Relaxed structures: F-43m AlAs(100) on Fm-3m AgCl(100)

2 cells of AlAs(100) on 2 of AgCl(100), with [001] along [001]; the film is strained by −2.9% and −2.9% in the plane and +2.8% along its normal. The learned potential PET-MAD placed the film on the substrate, for up to three pairs of terminations. DFT then relaxed up to 6 Å on each side of the interface, with the rest of the substrate held and the rest of the film rigid, and the same atoms of each slab alone.

The interface (16 Ag, 14 Al, 14 As and 16 Cl atoms), relaxed in r2SCAN+rVV10:
60
Lattice="3.8906 3.8906 0 -3.8906 3.8906 0 0 0 53.76" pbc="T T F"
Cl 0.009 0.025 7.166
Cl 0.009 3.916 7.166
Ag -1.936 1.965 7.376
Ag 1.954 1.965 7.376
Ag -3.868 3.911 9.945
Ag 0.022 3.911 9.945
Cl -1.923 1.969 10.074
Cl 1.968 1.969 10.074
Cl 0 0 12.794
Ag -1.945 1.945 12.794
Ag 1.945 1.945 12.794
Cl 0 3.891 12.794
Ag 0 0 15.545
Cl -1.945 1.945 15.545
Cl 1.945 1.945 15.545
Ag 0 3.891 15.545
Cl 0 0 18.296
Ag -1.945 1.945 18.296
Ag 1.945 1.945 18.296
Cl 0 3.891 18.296
Ag 0 0 21.047
Cl -1.945 1.945 21.047
Cl 1.945 1.945 21.047
Ag 0 3.891 21.047
Ag -2.298 4.903 23.526
Ag 2.313 4.902 23.524
Cl 0.007 3.317 23.797
Cl 0.007 6.71 23.929
Cl -2.3 5.075 26.309
Cl 2.32 5.074 26.309
Ag 0.01 3.646 26.486
Ag 0.011 6.452 26.581
Al 0.01 1.186 28.076
As 0.01 3.351 29.052
As 0.01 6.828 29.098
Al -1.923 3.14 30.516
Al 1.943 3.14 30.516
As -1.944 5.084 31.981
As 1.967 5.085 31.981
Al 0.011 1.19 33.441
Al 0.012 5.085 33.428
As 0.013 3.137 34.889
As 0.013 7.028 34.889
Al -1.932 3.137 36.346
Al 1.958 3.137 36.346
As -1.932 5.083 37.802
As 1.958 5.083 37.802
Al 0.013 1.192 39.259
Al 0.013 5.083 39.259
As 0.013 3.137 40.716
As 0.013 7.028 40.716
Al -1.932 3.137 42.173
Al 1.958 3.137 42.173
As -1.931 5.097 43.623
As 1.959 5.068 43.623
Al 0.016 1.195 45.11
Al 0.015 5.084 45.112
Al 1.963 3.143 46.532
As -0.318 3.139 46.625
As 0.353 7.029 46.628

The strained slab of F-43m AlAs(100) alone (14 Al and 14 As atoms), relaxed in r2SCAN+rVV10:
28
Lattice="3.8906 3.8906 0 -3.8906 3.8906 0 0 0 30.72" pbc="T T F"
Al 0.014 1.186 6.547
As 0.016 3.46 6.526
As 0.016 6.693 6.527
Al -1.929 3.132 8.06
Al 1.961 3.132 8.06
As -1.942 5.078 9.539
As 1.974 5.077 9.539
Al 0.015 1.187 10.999
Al 0.016 5.078 10.984
As 0.014 3.132 12.445
As 0.014 7.023 12.445
Al -1.931 3.132 13.902
Al 1.96 3.132 13.902
As -1.931 5.078 15.359
As 1.96 5.078 15.359
Al 0.014 1.187 16.815
Al 0.014 5.078 16.815
As 0.014 3.132 18.272
As 0.014 7.023 18.272
Al -1.931 3.132 19.729
Al 1.96 3.132 19.729
As -1.93 5.092 21.18
As 1.961 5.063 21.179
Al 0.018 1.19 22.666
Al 0.016 5.079 22.668
Al 1.964 3.138 24.088
As -0.317 3.134 24.181
As 0.355 7.024 24.184

The interface (16 Ag, 14 Al, 14 As and 16 Cl atoms), relaxed in r2SCAN+rVV10:
60
Lattice="3.8906 3.8906 0 -3.8906 3.8906 0 0 0 56" pbc="T T F"
Cl 0.009 0.025 6.692
Cl 0.009 3.916 6.692
Ag -1.936 1.965 6.902
Ag 1.954 1.965 6.902
Ag -3.868 3.911 9.472
Ag 0.022 3.911 9.472
Cl -1.923 1.969 9.6
Cl 1.968 1.969 9.6
Cl 0 0 12.32
Ag -1.945 1.945 12.32
Ag 1.945 1.945 12.32
Cl 0 3.891 12.32
Ag 0 0 15.071
Cl -1.945 1.945 15.071
Cl 1.945 1.945 15.071
Ag 0 3.891 15.071
Cl 0 0 17.822
Ag -1.945 1.945 17.822
Ag 1.945 1.945 17.822
Cl 0 3.891 17.822
Ag 0 0 20.573
Cl -1.945 1.945 20.573
Cl 1.945 1.945 20.573
Ag 0 3.891 20.573
Ag -1.875 1.92 23.325
Ag 1.857 1.919 23.323
Cl -0.008 3.943 23.341
Cl -0.008 7.681 23.297
Cl -1.707 1.909 26.001
Cl 1.686 1.909 25.997
Ag -0.01 4.073 26.155
Ag -0.008 0.148 26.937
As -0.016 5.794 28.309
Al -1.485 5.929 30.141
Al 1.45 5.93 30.144
As -1.961 3.982 31.506
As 1.929 3.981 31.506
Al -0.016 0.097 32.975
Al -0.016 3.953 32.976
As -0.017 2.025 34.439
As -0.016 5.917 34.418
Al -1.962 2.027 35.884
Al 1.929 2.027 35.884
As -1.962 3.972 37.341
As 1.929 3.972 37.341
Al -0.017 0.081 38.798
Al -0.017 3.972 38.798
As -0.017 2.027 40.254
As -0.017 5.917 40.254
Al -1.962 2.027 41.711
Al 1.929 2.027 41.711
As -1.962 3.972 43.168
As 1.929 3.972 43.168
Al -0.037 0.085 44.621
Al 0.004 3.976 44.619
As -0.018 2.03 46.086
As -0.016 5.92 46.083
Al -1.965 2.519 47.462
Al -1.959 5.439 47.459
As -1.988 3.979 49.274

The strained slab of F-43m AlAs(100) alone (14 Al and 14 As atoms), relaxed in r2SCAN+rVV10:
28
Lattice="3.8906 3.8906 0 -3.8906 3.8906 0 0 0 34.56" pbc="T T F"
As -0.018 5.878 6.803
Al -1.471 5.914 8.598
Al 1.433 5.915 8.6
As -1.967 3.97 9.985
As 1.932 3.97 9.984
Al -0.017 0.098 11.464
Al -0.017 3.946 11.456
As -0.017 2.024 12.924
As -0.017 5.911 12.902
Al -1.962 2.023 14.364
Al 1.929 2.023 14.364
As -1.962 3.969 15.821
As 1.929 3.969 15.821
Al -0.017 0.078 17.277
Al -0.017 3.969 17.277
As -0.017 2.023 18.734
As -0.017 5.914 18.734
Al -1.962 2.023 20.191
Al 1.929 2.023 20.191
As -1.962 3.969 21.648
As 1.929 3.969 21.648
Al -0.038 0.082 23.101
Al 0.004 3.973 23.099
As -0.018 2.027 24.566
As -0.016 5.916 24.563
Al -1.965 2.515 25.942
Al -1.959 5.436 25.939
As -1.988 3.976 27.754
